Relaxed structures from a DFT study of an adlayer of Cp on Al-terminated θ-CuAl2(001)

They can include metastable forms and reference structures, such as a clean host or a free molecule. Learned potentials proposed many of the starting structures, and made any amorphous part.

A slab (Al64C30Cu24H30), relaxed in rev-vdW-DF2 with the first 48 atoms held:
148
Lattice="12.0884 0 0 0 12.0884 0 0 0 25" pbc="T T F"
Al 3.979 0.957 6
Al 10.023 0.957 6
Al 0.957 2.065 6
Al 7.001 2.065 6
Al 5.088 3.979 6
Al 11.132 3.979 6
Al 2.065 5.088 6
Al 8.11 5.088 6
Al 3.979 7.001 6
Al 10.023 7.001 6
Al 0.957 8.11 6
Al 7.001 8.11 6
Al 5.088 10.023 6
Al 11.132 10.023 6
Al 2.065 11.132 6
Al 8.11 11.132 6
Cu 0 0 7.218
Cu 6.044 0 7.218
Cu 3.022 3.022 7.218
Cu 9.066 3.022 7.218
Cu 0 6.044 7.218
Cu 6.044 6.044 7.218
Cu 3.022 9.066 7.218
Cu 9.066 9.066 7.218
Al 2.065 0.957 8.435
Al 8.11 0.957 8.435
Al 5.088 2.065 8.435
Al 11.132 2.065 8.435
Al 0.957 3.979 8.435
Al 7.001 3.979 8.435
Al 3.979 5.088 8.435
Al 10.023 5.088 8.435
Al 2.065 7.001 8.435
Al 8.11 7.001 8.435
Al 5.088 8.11 8.435
Al 11.132 8.11 8.435
Al 0.957 10.023 8.435
Al 7.001 10.023 8.435
Al 3.979 11.132 8.435
Al 10.023 11.132 8.435
Cu 0 0 9.653
Cu 6.044 0 9.653
Cu 3.022 3.022 9.653
Cu 9.066 3.022 9.653
Cu 0 6.044 9.653
Cu 6.044 6.044 9.653
Cu 3.022 9.066 9.653
Cu 9.066 9.066 9.653
Al 9.985 0.947 10.798
Al 3.993 0.961 10.846
Al 7.014 2.054 10.775
Al 5.111 3.988 10.771
Al 11.152 3.974 10.819
Al 2.073 5.089 10.777
Al 3.963 7.026 10.821
Al 9.977 6.965 10.832
Al 6.942 8.179 10.763
Al 5.037 10.085 10.809
Al 2.122 11.151 10.844
Al 0.993 2.063 10.894
Al 8.07 5.123 10.922
Al 11.193 10 10.851
Al 8.09 11.127 10.881
Al 1.022 8.088 10.965
Cu 0.067 0.048 12.1
Cu 9.018 3.085 12.095
Cu 0.014 6.022 12.083
Cu 5.98 6.105 12.084
Cu 9.041 9.1 12.067
Cu 2.978 2.978 12.18
Cu 3.093 9.021 12.216
Cu 6.091 12.039 12.174
Al 5.257 2.328 12.915
Al 11.105 2.198 12.982
Al 3.855 5.236 13.001
Al 11.079 8.117 13.011
Al 10.014 11.28 13.007
Al 10.094 5.067 13.189
Al 7.869 7.269 13.199
Al 1.115 10.216 13.236
Al 7.703 1.434 13.419
Al 7.073 4.189 13.398
Al 1.34 4.383 13.419
Al 1.885 7.146 13.53
Al 4.7 10.405 13.51
H 3.794 0.568 13.553
Al 7.279 10.055 13.572
Al 1.714 1.174 13.69
Al 5.02 7.757 13.695
C 3.514 0.407 14.62
C 11.752 2.629 14.863
C 8.289 6.359 14.946
C 11.785 8.493 14.855
C 9.329 11.633 14.883
C 9.672 5.702 15.128
C 0.337 9.874 15.115
H 2.891 10.364 15.073
C 8.563 0.857 15.166
C 0.464 3.907 15.198
C 7.35 5.163 15.187
H 11.704 10.691 15.229
C 3.665 11.132 15.194
C 0.842 7.551 15.303
C 8.307 10.55 15.306
C 0.598 1.532 15.385
H 9.202 1.718 15.406
H 4.199 2.378 15.439
H 11.923 4.787 15.374
H 10.474 6.399 15.397
H 10.812 2.644 15.455
H 6.321 5.418 15.469
H 0.12 0.569 15.614
C 4.057 1.305 15.581
H 0.507 6.545 15.594
H 10.927 8.386 15.563
H 8.764 9.596 15.618
H 10.187 11.603 15.591
C 4.537 7.532 15.733
H 3.751 8.306 15.657
H 8.138 7.098 15.766
H 3.182 5.707 15.87
C 8.091 4.322 16.141
C 9.416 4.627 16.114
C 7.606 0.491 16.226
C 4.053 6.239 16.248
C 1.308 3.524 16.347
C 1.172 9.63 16.311
C 7.474 11.233 16.316
C 1.462 8.31 16.416
C 1.357 2.171 16.47
H 6.238 8.795 16.549
C 4.147 11.326 16.529
C 5.65 7.884 16.63
H 10.188 4.139 16.709
C 4.383 0.589 16.75
H 7.04 1.221 16.804
H 7.635 3.54 16.751
H 1.836 4.239 16.981
H 1.521 10.415 16.982
H 6.797 10.724 17
H 1.915 1.626 17.229
H 2.074 7.853 17.194
C 4.839 5.856 17.306
H 4.245 10.526 17.263
C 5.833 6.875 17.54
H 4.757 1.029 17.674
H 4.741 4.93 17.874
H 6.614 6.83 18.299

A slab (Al64C30Cu24H30), relaxed in rev-vdW-DF2 with the first 48 atoms held:
148
Lattice="12.0884 0 0 0 12.0884 0 0 0 25" pbc="T T F"
Al 3.979 0.957 6
Al 10.023 0.957 6
Al 0.957 2.065 6
Al 7.001 2.065 6
Al 5.088 3.979 6
Al 11.132 3.979 6
Al 2.065 5.088 6
Al 8.11 5.088 6
Al 3.979 7.001 6
Al 10.023 7.001 6
Al 0.957 8.11 6
Al 7.001 8.11 6
Al 5.088 10.023 6
Al 11.132 10.023 6
Al 2.065 11.132 6
Al 8.11 11.132 6
Cu 0 0 7.218
Cu 6.044 0 7.218
Cu 3.022 3.022 7.218
Cu 9.066 3.022 7.218
Cu 0 6.044 7.218
Cu 6.044 6.044 7.218
Cu 3.022 9.066 7.218
Cu 9.066 9.066 7.218
Al 2.065 0.957 8.435
Al 8.11 0.957 8.435
Al 5.088 2.065 8.435
Al 11.132 2.065 8.435
Al 0.957 3.979 8.435
Al 7.001 3.979 8.435
Al 3.979 5.088 8.435
Al 10.023 5.088 8.435
Al 2.065 7.001 8.435
Al 8.11 7.001 8.435
Al 5.088 8.11 8.435
Al 11.132 8.11 8.435
Al 0.957 10.023 8.435
Al 7.001 10.023 8.435
Al 3.979 11.132 8.435
Al 10.023 11.132 8.435
Cu 0 0 9.653
Cu 6.044 0 9.653
Cu 3.022 3.022 9.653
Cu 9.066 3.022 9.653
Cu 0 6.044 9.653
Cu 6.044 6.044 9.653
Cu 3.022 9.066 9.653
Cu 9.066 9.066 9.653
Al 6.979 2.098 10.74
Al 10.004 0.951 10.819
Al 5.102 3.974 10.827
Al 11.193 3.963 10.808
Al 2.104 5.128 10.76
Al 6.962 8.143 10.754
Al 11.2 9.98 10.777
Al 5.053 10.057 10.83
Al 2.081 11.117 10.813
Al 3.947 0.937 10.858
Al 1.012 2.043 10.889
Al 8.088 5.107 10.931
Al 9.99 6.976 10.86
Al 3.988 7.066 10.882
Al 1.05 8.11 10.935
Al 8.092 11.158 10.904
Cu 9.091 3.081 12.104
Cu 0.045 6.067 12.071
Cu 5.999 6.06 12.082
Cu 9.045 9.106 12.115
Cu 0.055 12.074 12.084
Cu 6 12.068 12.13
Cu 3.035 3.014 12.15
Cu 3.153 9.089 12.278
Al 11.211 2.155 12.98
Al 11.201 8.242 12.987
Al 10.042 11.208 13.006
Al 7.915 1.207 13.133
Al 5.211 2.162 13.077
Al 3.92 5.209 13.052
Al 6.754 9.859 13.076
Al 10.139 5.087 13.161
Al 7.82 7.282 13.244
Al 7.057 4.064 13.36
Al 1.378 4.429 13.377
Al 1.494 10.513 13.437
Al 1.996 1.125 13.452
Al 1.982 7.171 13.475
Al 5.002 7.812 13.687
Al 4.172 11.286 13.667
C 11.96 2.508 14.827
C 11.975 8.545 14.824
C 8.281 6.284 14.929
C 8.569 0.717 15.138
C 0.533 3.869 15.14
C 7.38 5.053 15.14
C 9.689 5.673 15.093
C 0.551 9.903 15.158
C 9.753 11.942 15.163
H 10.759 0.23 15.336
C 0.979 1.524 15.259
H 11.91 4.682 15.328
C 0.984 7.545 15.255
H 11.921 10.709 15.35
H 8.622 1.777 15.41
H 4.017 1.93 15.436
H 6.351 5.274 15.444
H 10.467 6.39 15.388
C 7.455 11.963 15.427
H 6.431 0.222 15.475
H 0.626 0.517 15.529
H 11.089 2.394 15.515
H 0.591 6.551 15.517
H 11.123 8.399 15.533
C 9.307 10.635 15.478
H 9.94 9.767 15.638
C 7.9 10.645 15.576
H 3.121 5.745 15.658
C 4.613 7.468 15.74
H 3.886 8.303 15.731
H 2.994 11.555 15.692
H 8.103 6.989 15.774
H 7.277 9.791 15.824
C 4.073 11.756 15.783
C 4.413 1.088 16.003
C 9.47 4.551 16.039
C 8.155 4.208 16.064
C 4.026 6.16 16.093
C 1.435 3.573 16.272
C 1.399 9.577 16.332
C 1.663 2.239 16.354
C 1.632 8.246 16.391
H 10.261 4.056 16.604
H 7.721 3.4 16.66
C 5.699 7.636 16.72
H 6.322 8.52 16.82
H 1.868 4.333 16.925
C 4.69 11.056 16.915
H 1.792 10.316 17.033
C 5.189 1.19 17.135
H 2.293 1.754 17.098
C 4.734 5.606 17.131
H 4.584 9.992 17.113
H 2.224 7.742 17.155
H 5.609 2.112 17.539
C 5.771 6.527 17.524
H 4.542 4.634 17.586
C 5.355 11.964 17.702
H 6.497 6.36 18.318
H 5.922 11.736 18.604

A slab (Al64C35Cu24H35), relaxed in rev-vdW-DF2 with the first 48 atoms held:
158
Lattice="12.0884 0 0 0 12.0884 0 0 0 25" pbc="T T F"
Al 3.979 0.957 6
Al 10.023 0.957 6
Al 0.957 2.065 6
Al 7.001 2.065 6
Al 5.088 3.979 6
Al 11.132 3.979 6
Al 2.065 5.088 6
Al 8.11 5.088 6
Al 3.979 7.001 6
Al 10.023 7.001 6
Al 0.957 8.11 6
Al 7.001 8.11 6
Al 5.088 10.023 6
Al 11.132 10.023 6
Al 2.065 11.132 6
Al 8.11 11.132 6
Cu 0 0 7.218
Cu 6.044 0 7.218
Cu 3.022 3.022 7.218
Cu 9.066 3.022 7.218
Cu 0 6.044 7.218
Cu 6.044 6.044 7.218
Cu 3.022 9.066 7.218
Cu 9.066 9.066 7.218
Al 2.065 0.957 8.435
Al 8.11 0.957 8.435
Al 5.088 2.065 8.435
Al 11.132 2.065 8.435
Al 0.957 3.979 8.435
Al 7.001 3.979 8.435
Al 3.979 5.088 8.435
Al 10.023 5.088 8.435
Al 2.065 7.001 8.435
Al 8.11 7.001 8.435
Al 5.088 8.11 8.435
Al 11.132 8.11 8.435
Al 0.957 10.023 8.435
Al 7.001 10.023 8.435
Al 3.979 11.132 8.435
Al 10.023 11.132 8.435
Cu 0 0 9.653
Cu 6.044 0 9.653
Cu 3.022 3.022 9.653
Cu 9.066 3.022 9.653
Cu 0 6.044 9.653
Cu 6.044 6.044 9.653
Cu 3.022 9.066 9.653
Cu 9.066 9.066 9.653
Al 3.932 0.903 10.733
Al 8.165 11.186 10.727
Al 10.043 0.98 10.804
Al 0.888 2.096 10.786
Al 6.969 2.086 10.836
Al 5.105 3.944 10.839
Al 11.107 3.988 10.845
Al 2.081 5.112 10.762
Al 8.096 5.061 10.809
Al 4.01 7.008 10.798
Al 10.06 6.984 10.753
Al 1.007 8.097 10.834
Al 6.957 8.131 10.827
Al 11.166 10.022 10.783
Al 5.051 10.032 10.914
Al 2.019 11.036 10.909
Cu 6.009 0.033 12.079
Cu 3.006 2.996 12.095
Cu 0.065 6.092 12.145
Cu 9.168 9.116 12.094
Cu 8.976 3.061 12.213
Cu 6.136 5.955 12.169
Cu 12.035 11.987 12.206
Cu 3.011 9.033 12.252
Al 2.137 0.803 12.923
Al 3.765 5.183 12.947
Al 8.488 6.957 12.911
Al 8.226 0.789 12.956
Al 0.895 3.869 13.047
Al 11.428 8.405 13.011
Al 7.079 10.046 12.957
Al 10.995 1.885 13.249
Al 4.649 1.612 13.363
Al 10.35 4.892 13.364
Al 4.702 7.643 13.393
Al 4.114 10.95 13.481
Al 10.017 10.959 13.589
Al 1.848 7.084 13.666
Al 1.276 10.252 13.726
Al 7.688 4.662 13.793
H 6.058 3.119 14.504
C 6.262 9.608 14.715
C 5.348 2.475 15.067
H 6.566 7.423 15.082
C 5.797 8.197 15.054
C 5.119 10.468 15.249
H 0.51 11.709 15.236
H 7.158 9.811 15.349
C 0.427 4.089 15.358
C 11.078 4.306 15.381
H 1.183 4.869 15.431
H 3.659 3.946 15.488
H 5.377 11.493 15.54
C 11.508 2.05 15.65
H 1.657 2.27 15.644
C 0.674 2.727 15.556
C 10.488 3.025 15.6
H 2.908 0.636 15.71
H 9.424 2.852 15.748
H 6.32 5.327 15.711
H 8.312 7.19 15.746
H 2.175 8.218 15.748
C 9.926 10.8 15.669
C 1.316 11.078 15.671
H 6.805 0.875 15.753
C 4.3 3.143 15.848
C 7.392 5.09 15.849
H 10.623 5.229 15.761
C 1.765 7.186 15.751
H 10.992 11.016 15.832
H 9.985 8.544 15.912
H 11.368 1.015 15.953
C 5.939 1.495 15.982
H 3.675 6.028 16.233
H 11.678 7.657 16.216
C 4.955 8.372 16.234
C 9.532 9.489 16.206
H 9.087 0.747 16.272
C 8.249 6.231 16.252
C 4.519 9.661 16.307
C 2.322 11.994 16.264
C 9.044 11.753 16.371
C 2.647 6.257 16.498
C 0.487 7.108 16.488
H 0.06 9.543 16.811
C 0.831 10.302 16.838
C 7.625 4.092 16.912
H 4.673 7.583 16.926
H 7.107 3.141 16.987
H 3.824 10.042 17.049
C 4.229 2.545 17.081
C 8.509 9.652 17.105
C 5.239 1.522 17.162
C 8.209 11.062 17.208
C 8.935 5.904 17.39
C 1.962 5.731 17.559
C 0.618 6.261 17.552
H 7.99 8.859 17.642
C 2.387 11.785 17.611
C 8.544 4.576 17.801
H 3.505 2.78 17.861
H 9.644 6.549 17.91
H 7.442 11.491 17.851
H 5.415 0.875 18.022
C 1.479 10.718 17.964
H 3.035 0.224 18.308
H 2.351 5.01 18.277
H 11.926 5.992 18.263
H 8.918 4.052 18.681
H 1.332 10.316 18.966

A slab (Al64C35Cu24H35), relaxed in rev-vdW-DF2 with the first 48 atoms held:
158
Lattice="12.0884 0 0 0 12.0884 0 0 0 25" pbc="T T F"
Al 3.979 0.957 6
Al 10.023 0.957 6
Al 0.957 2.065 6
Al 7.001 2.065 6
Al 5.088 3.979 6
Al 11.132 3.979 6
Al 2.065 5.088 6
Al 8.11 5.088 6
Al 3.979 7.001 6
Al 10.023 7.001 6
Al 0.957 8.11 6
Al 7.001 8.11 6
Al 5.088 10.023 6
Al 11.132 10.023 6
Al 2.065 11.132 6
Al 8.11 11.132 6
Cu 0 0 7.218
Cu 6.044 0 7.218
Cu 3.022 3.022 7.218
Cu 9.066 3.022 7.218
Cu 0 6.044 7.218
Cu 6.044 6.044 7.218
Cu 3.022 9.066 7.218
Cu 9.066 9.066 7.218
Al 2.065 0.957 8.435
Al 8.11 0.957 8.435
Al 5.088 2.065 8.435
Al 11.132 2.065 8.435
Al 0.957 3.979 8.435
Al 7.001 3.979 8.435
Al 3.979 5.088 8.435
Al 10.023 5.088 8.435
Al 2.065 7.001 8.435
Al 8.11 7.001 8.435
Al 5.088 8.11 8.435
Al 11.132 8.11 8.435
Al 0.957 10.023 8.435
Al 7.001 10.023 8.435
Al 3.979 11.132 8.435
Al 10.023 11.132 8.435
Cu 0 0 9.653
Cu 6.044 0 9.653
Cu 3.022 3.022 9.653
Cu 9.066 3.022 9.653
Cu 0 6.044 9.653
Cu 6.044 6.044 9.653
Cu 3.022 9.066 9.653
Cu 9.066 9.066 9.653
Al 9.963 0.933 10.711
Al 6.983 2.076 10.839
Al 11.15 3.954 10.844
Al 2.071 5.086 10.762
Al 3.971 6.993 10.833
Al 9.953 6.952 10.813
Al 6.955 8.14 10.767
Al 5.087 10.048 10.787
Al 11.211 9.965 10.807
Al 2.158 11.134 10.755
Al 4.093 1.028 10.874
Al 0.957 2.106 10.863
Al 5.07 4.018 10.921
Al 8.061 11.125 10.868
Al 7.996 5.089 10.975
Al 1.072 8.055 10.979
Cu 0.063 12.081 12.013
Cu 3.037 3.082 12.134
Cu 8.992 3.061 12.132
Cu 0.05 6.029 12.074
Cu 9.031 9.131 12.067
Cu 6.099 0.019 12.197
Cu 5.894 6.097 12.202
Cu 3.135 8.963 12.214
Al 2.317 0.74 12.856
Al 9.982 11.351 12.88
Al 11.022 2.011 13.012
Al 11.084 8.122 12.969
Al 10.055 5.096 13.074
Al 7.863 7.304 13.188
Al 1.156 10.18 13.19
Al 1.469 4.504 13.425
Al 4.644 10.522 13.417
Al 7.627 1.488 13.531
Al 4.989 2.078 13.482
Al 6.967 4.138 13.485
Al 2.003 7.153 13.619
Al 7.304 10.201 13.601
Al 4.093 4.929 13.68
Al 5.011 7.845 13.857
H 0.846 1.85 14.055
C 0.067 2.315 14.709
H 11.684 4.491 14.692
C 2.912 0.344 14.754
C 8.478 6.335 14.849
C 11.762 8.527 14.811
C 9.436 11.803 14.761
C 0.359 3.757 15.028
C 9.841 5.645 15.036
C 0.323 9.91 15.041
H 11.696 10.738 15.101
C 3.662 11.151 15.095
C 8.71 1.004 15.191
C 3.881 1.447 15.171
C 7.488 5.223 15.207
H 9.361 1.887 15.299
H 10.661 6.33 15.274
C 0.803 7.597 15.308
H 3.024 10.291 15.339
C 8.492 10.704 15.281
H 1.996 0.404 15.381
H 10.358 11.766 15.381
H 3.408 2.395 15.464
H 10.893 8.44 15.51
H 9.009 9.744 15.459
H 6.536 5.614 15.578
H 0.457 6.592 15.596
H 8.404 7.13 15.621
H 4.731 5.768 15.708
H 7.109 8.989 15.71
C 4.236 4.775 15.764
H 4.396 9.042 15.85
C 0.08 1.622 15.977
C 9.565 4.606 16.045
C 5.024 8.159 16.034
H 12.086 0.542 16.096
C 4.78 0.809 16.132
C 8.238 4.377 16.148
C 4.654 11.544 16.097
H 5.994 3.456 16.3
H 2.235 5.677 16.281
C 6.448 8.399 16.328
C 1.13 9.702 16.26
C 8.026 0.589 16.431
C 1.389 8.38 16.418
C 0.455 3.804 16.458
C 7.903 11.328 16.486
C 5.035 3.863 16.595
H 10.317 4.063 16.61
C 3.008 4.968 16.555
H 5.496 1.341 16.748
H 5.257 10.842 16.672
H 7.802 3.635 16.816
H 1.484 10.5 16.916
C 0.298 2.525 17.01
H 0.457 4.725 17.038
H 7.645 1.286 17.178
C 4.57 7.396 17.204
H 1.964 7.962 17.24
H 7.412 10.768 17.281
H 3.554 7.087 17.394
C 6.802 7.761 17.487
C 4.356 3.564 17.742
C 3.098 4.26 17.725
H 7.803 7.722 17.918
C 5.626 7.142 18.039
H 0.341 2.281 18.07
H 4.689 2.891 18.533
H 2.362 4.243 18.53
H 5.579 6.575 18.968

A slab (Al64C35Cu24H35), relaxed in rev-vdW-DF2 with the first 48 atoms held:
158
Lattice="12.0884 0 0 0 12.0884 0 0 0 25" pbc="T T F"
Al 3.979 0.957 6
Al 10.023 0.957 6
Al 0.957 2.065 6
Al 7.001 2.065 6
Al 5.088 3.979 6
Al 11.132 3.979 6
Al 2.065 5.088 6
Al 8.11 5.088 6
Al 3.979 7.001 6
Al 10.023 7.001 6
Al 0.957 8.11 6
Al 7.001 8.11 6
Al 5.088 10.023 6
Al 11.132 10.023 6
Al 2.065 11.132 6
Al 8.11 11.132 6
Cu 0 0 7.218
Cu 6.044 0 7.218
Cu 3.022 3.022 7.218
Cu 9.066 3.022 7.218
Cu 0 6.044 7.218
Cu 6.044 6.044 7.218
Cu 3.022 9.066 7.218
Cu 9.066 9.066 7.218
Al 2.065 0.957 8.435
Al 8.11 0.957 8.435
Al 5.088 2.065 8.435
Al 11.132 2.065 8.435
Al 0.957 3.979 8.435
Al 7.001 3.979 8.435
Al 3.979 5.088 8.435
Al 10.023 5.088 8.435
Al 2.065 7.001 8.435
Al 8.11 7.001 8.435
Al 5.088 8.11 8.435
Al 11.132 8.11 8.435
Al 0.957 10.023 8.435
Al 7.001 10.023 8.435
Al 3.979 11.132 8.435
Al 10.023 11.132 8.435
Cu 0 0 9.653
Cu 6.044 0 9.653
Cu 3.022 3.022 9.653
Cu 9.066 3.022 9.653
Cu 0 6.044 9.653
Cu 6.044 6.044 9.653
Cu 3.022 9.066 9.653
Cu 9.066 9.066 9.653
Al 3.945 0.9 10.738
Al 2.103 5.129 10.739
Al 10.042 6.971 10.748
Al 10.022 0.958 10.778
Al 0.903 2.08 10.818
Al 6.963 2.072 10.85
Al 5.113 3.948 10.85
Al 11.107 3.978 10.848
Al 8.072 5.059 10.825
Al 4.021 7.036 10.832
Al 0.997 8.106 10.831
Al 6.953 8.127 10.777
Al 11.163 10.026 10.798
Al 8.148 11.159 10.764
Al 5.032 10.025 10.909
Al 2.026 11.043 10.907
Cu 3.027 2.978 12.095
Cu 0.046 6.081 12.12
Cu 9.166 9.11 12.088
Cu 6.044 12.072 12.086
Cu 8.961 3.062 12.202
Cu 6.104 6.014 12.189
Cu 12.053 12.021 12.189
Cu 2.957 9.052 12.268
Al 3.761 5.175 12.944
Al 8.456 6.976 12.917
Al 7.002 9.873 12.935
Al 2.168 0.776 12.964
Al 8.245 0.77 12.966
Al 0.921 3.906 12.997
Al 11.397 8.346 13.001
Al 10.964 1.889 13.193
Al 10.318 4.917 13.342
Al 4.695 1.605 13.355
Al 4.603 7.652 13.482
Al 4.148 10.949 13.468
Al 10.073 10.948 13.549
Al 1.817 7.039 13.638
Al 1.112 10.297 13.732
Al 7.659 4.663 13.76
H 6.051 3.134 14.558
C 6.22 9.486 14.735
C 5.351 2.456 15.088
C 5.551 8.186 15.21
C 5.23 10.549 15.214
C 0.413 4.089 15.285
H 7.157 9.605 15.331
H 1.692 2.289 15.403
C 0.697 2.724 15.366
C 11.063 4.268 15.356
H 1.157 4.878 15.377
H 6.223 7.336 15.357
H 5.66 11.544 15.363
C 11.547 2.006 15.457
C 10.508 2.965 15.518
H 3.598 3.868 15.463
H 2.884 0.467 15.647
H 2.54 9.941 15.625
C 10.046 10.776 15.616
H 11.465 0.95 15.701
H 9.453 2.763 15.683
H 6.27 5.237 15.709
C 1.767 7.094 15.732
H 8.143 7.223 15.659
H 2.15 8.131 15.716
C 1.675 10.621 15.746
H 6.863 0.934 15.831
C 4.251 3.081 15.838
C 7.357 5.072 15.818
H 10.59 5.164 15.775
H 10.06 8.517 15.827
H 11.127 10.958 15.753
C 5.956 1.506 16.027
C 9.624 9.466 16.131
C 2.109 11.977 16.147
H 3.748 6.058 16.198
C 8.165 6.263 16.17
H 11.667 7.471 16.23
H 9.248 0.729 16.255
C 9.182 11.735 16.331
C 4.797 8.604 16.404
C 4.621 9.952 16.407
C 2.703 6.207 16.461
C 0.508 6.97 16.492
C 7.697 4.096 16.872
H 0.328 9.226 16.947
C 0.795 10.2 16.856
H 7.229 3.122 16.979
C 8.597 9.635 17.027
C 4.169 2.479 17.068
C 8.324 11.048 17.148
C 5.216 1.498 17.183
H 4.415 7.922 17.162
H 4.088 10.521 17.17
C 1.495 0.233 17.322
C 8.93 5.982 17.272
C 2.056 5.647 17.529
C 0.691 6.12 17.547
H 8.062 8.846 17.554
C 8.631 4.639 17.711
H 3.424 2.695 17.833
H 9.63 6.666 17.751
C 0.679 11.218 17.761
H 7.558 11.483 17.79
H 1.612 1.177 17.853
H 5.387 0.861 18.051
H 2.492 4.952 18.246
H 12.019 5.811 18.264
H 9.078 4.145 18.574
H 0.069 11.199 18.664

A slab (Al64C40Cu24H40), relaxed in rev-vdW-DF2 with the first 48 atoms held:
168
Lattice="12.0884 0 0 0 12.0884 0 0 0 25" pbc="T T F"
Al 3.979 0.957 6
Al 10.023 0.957 6
Al 0.957 2.065 6
Al 7.001 2.065 6
Al 5.088 3.979 6
Al 11.132 3.979 6
Al 2.065 5.088 6
Al 8.11 5.088 6
Al 3.979 7.001 6
Al 10.023 7.001 6
Al 0.957 8.11 6
Al 7.001 8.11 6
Al 5.088 10.023 6
Al 11.132 10.023 6
Al 2.065 11.132 6
Al 8.11 11.132 6
Cu 0 0 7.218
Cu 6.044 0 7.218
Cu 3.022 3.022 7.218
Cu 9.066 3.022 7.218
Cu 0 6.044 7.218
Cu 6.044 6.044 7.218
Cu 3.022 9.066 7.218
Cu 9.066 9.066 7.218
Al 2.065 0.957 8.435
Al 8.11 0.957 8.435
Al 5.088 2.065 8.435
Al 11.132 2.065 8.435
Al 0.957 3.979 8.435
Al 7.001 3.979 8.435
Al 3.979 5.088 8.435
Al 10.023 5.088 8.435
Al 2.065 7.001 8.435
Al 8.11 7.001 8.435
Al 5.088 8.11 8.435
Al 11.132 8.11 8.435
Al 0.957 10.023 8.435
Al 7.001 10.023 8.435
Al 3.979 11.132 8.435
Al 10.023 11.132 8.435
Cu 0 0 9.653
Cu 6.044 0 9.653
Cu 3.022 3.022 9.653
Cu 9.066 3.022 9.653
Cu 0 6.044 9.653
Cu 6.044 6.044 9.653
Cu 3.022 9.066 9.653
Cu 9.066 9.066 9.653
Al 3.927 0.868 10.658
Al 0.92 2.084 10.743
Al 9.971 6.912 10.658
Al 6.964 8.129 10.743
Al 10.069 1.003 10.834
Al 2.144 5.138 10.774
Al 4.024 7.048 10.834
Al 8.189 11.182 10.774
Al 6.997 2.059 10.869
Al 5.109 4.005 10.922
Al 11.085 3.95 10.856
Al 8.033 5.013 10.87
Al 0.953 8.104 10.869
Al 5.041 9.994 10.856
Al 11.153 10.049 10.922
Al 1.989 11.057 10.87
Cu 0.044 5.978 12.009
Cu 6.088 12.022 12.009
Cu 8.979 3.023 12.232
Cu 3.131 3.186 12.199
Cu 6.066 6.038 12.176
Cu 2.935 9.067 12.232
Cu 9.176 9.23 12.199
Cu 0.022 12.082 12.175
Al 2.312 0.979 12.844
Al 8.356 7.023 12.844
Al 0.868 3.765 12.923
Al 6.912 9.809 12.923
Al 5.021 1.859 13.029
Al 11.066 7.903 13.029
Al 7.866 0.935 13.35
Al 10.195 5.064 13.261
Al 1.821 6.98 13.35
Al 4.151 11.108 13.261
Al 10.517 1.391 13.454
Al 4.472 7.435 13.454
Al 7.593 4.69 13.72
Al 1.549 10.735 13.72
Al 3.444 4.947 14.025
Al 9.489 10.991 14.025
H 5.719 3.331 14.674
C 0.001 3.405 14.703
C 6.045 9.449 14.703
H 11.763 9.376 14.675
C 5.828 2.272 14.951
C 11.168 4.564 15.014
C 11.872 8.316 14.951
C 5.124 10.609 15.014
C 7.188 1.79 15.248
C 11.291 2.19 15.171
H 8.063 2.447 15.152
H 11.675 5.511 15.189
C 1.144 7.834 15.248
C 5.247 8.235 15.171
H 2.019 8.492 15.152
H 5.631 11.555 15.189
H 6.069 5.368 15.338
H 0.024 11.412 15.338
H 0.889 3.507 15.361
H 6.933 9.551 15.361
H 1.904 1.227 15.474
H 11.899 1.361 15.545
H 7.948 7.272 15.474
H 5.855 7.405 15.545
C 7.091 5.176 15.719
C 1.047 11.22 15.719
C 4.978 1.693 15.957
H 3.9 1.794 16.006
H 4.534 3.909 15.957
C 10.236 4.083 16.017
C 11.022 7.737 15.957
H 9.944 7.838 16.007
H 10.578 9.953 15.957
C 4.192 10.128 16.017
C 1.71 0.388 16.142
C 10.293 2.724 16.101
C 3.678 4.576 16.128
C 7.754 6.432 16.142
C 4.249 8.768 16.101
C 9.722 10.62 16.127
C 7.085 0.96 16.387
C 1.041 7.004 16.387
H 2.124 2.939 16.522
H 8.168 8.983 16.522
H 9.568 4.722 16.587
H 3.524 10.766 16.587
H 9.67 2.109 16.749
H 3.626 8.153 16.749
C 5.746 0.899 16.806
C 11.79 6.943 16.806
H 7.923 0.465 16.869
C 2.617 3.844 16.861
H 1.879 6.509 16.869
C 8.661 9.888 16.861
H 10.983 0.245 16.963
C 7.056 4.374 16.96
H 4.939 6.289 16.964
C 1.012 10.419 16.96
H 6.565 3.414 17.078
C 4.101 5.613 17.096
H 0.521 9.458 17.078
C 10.145 11.657 17.096
C 2.045 0.311 17.466
C 8.089 6.355 17.466
H 5.362 0.287 17.621
H 11.406 6.331 17.621
H 2.565 1.077 18.043
C 7.644 5.076 17.973
H 8.609 7.121 18.043
C 1.6 11.12 17.973
C 2.429 4.41 18.091
C 8.473 10.455 18.091
C 3.36 5.504 18.241
C 9.404 11.548 18.241
H 1.714 4.075 18.843
H 7.758 10.12 18.843
H 7.75 4.738 19.004
H 1.706 10.782 19.004
H 9.515 0.078 19.131
H 3.471 6.122 19.131
